Trigonal Sc2MnRu2Sn from first principles

Sc2MnRu2Sn was built from Sc2Ru3Sn (P-3m1; itself a constructed crystal) by replacing 33.3% of the Ru by Mn in an ordered pattern.

The geometry is from r2SCAN (our DFT code, 500 eV cutoff) under symmetry constraints. Values from the hybrid HSE06 (our DFT code) and PBEsol (our DFT code) follow a separate relaxation.

Computing times, on virtual CPUs of a shared AMD EPYC server
Method | k-points | One run
r2SCAN (our DFT code) | 9×9×7 | 62 s on 1 CPU
r2SCAN (VASP) | 9×9×7 | not given
PBEsol (our DFT code) | 9×9×7 | 43 s on 1 CPU
v2-sregTM (VASP) | 9×9×7 | not given
r2SCAN+rVV10 (our DFT code) | 9×9×7 | 40 s on 1 CPU
HSE06 (our DFT code) | 7×7×6 | 35 s on 8 CPUs
PBEsol+DMFT (w2dynamics) | 12×12×8 | not given
One run is the wall time to compute the 6-atom cell from scratch, at fixed geometry with those k-points, plus any analysis of its bands, orbitals and charges, which differs between methods. DMFT's k-points and times are for primitive cells, which can have fewer atoms, and one run covers its bands and all the iterations of its loop.

r2SCAN tends to overstate a metal's moments. The formation energy's elemental references include antiferromagnetic fcc Mn. HSE06 tends to make a metal's bands too wide and its moments too large, so a GGA is often nearer to measurement. The density of states is a broadened average over interpolated bands, and can be 20% or more from the value at the Fermi level itself. The spins were started parallel, and another order may lie lower.

data_Sc2MnRu2Sn
_symmetry_space_group_name_H-M 'P-3m1'
_symmetry_Int_Tables_number 164
_cell_length_a 4.575
_cell_length_b 4.575
_cell_length_c 5.534
_cell_angle_alpha 90
_cell_angle_beta 90
_cell_angle_gamma 120
loop_
_atom_site_label
_atom_site_fract_x
_atom_site_fract_y
_atom_site_fract_z
Sc1 0.3333 0.6667 0.1862
Mn1 0 0 0
Ru1 0.6667 0.3333 0.3146
Sn1 0 0 0.5

At 0 K, r2SCAN finds no imaginary vibration at the zone centre.

Property | r2SCAN | HSE06 | PBEsol
Formation energy (eV/atom) | −0.492 | −0.567 | −0.372
Spin moment per atom (μB) | 0.49 | 0.51 | 0.46
Volume per atom (Å³) | 16.72 | 16.86 | 16.08
Bulk modulus (GPa) | n/a | 135 | 147
Density of states at E_F (states/eV per atom) | 0.26 | 0.16 | 0.51
Shear modulus (GPa) | n/a | 85 | 72

It has no band gap in r2SCAN, and the states at the Fermi level are mainly Sc d and Ru d. It has none in HSE06 either. All-electron LDA in the program FLEUR disagrees on the density of states at E_F, giving 0.73 states/eV per atom. Dynamical mean-field theory (PBEsol+DMFT in w2dynamics; U = 6 eV and J = 0.76 eV on Mn d; U = 4.7 eV and J = 0.62 eV on Ru d) describes the paramagnet at 600 K. Such results depend on U and J. The paramagnet is a metal whose carriers scatter strongly off the large moments of Mn, so no mass enhancement is given. It has unscreened d moments of up to 3.1 μB.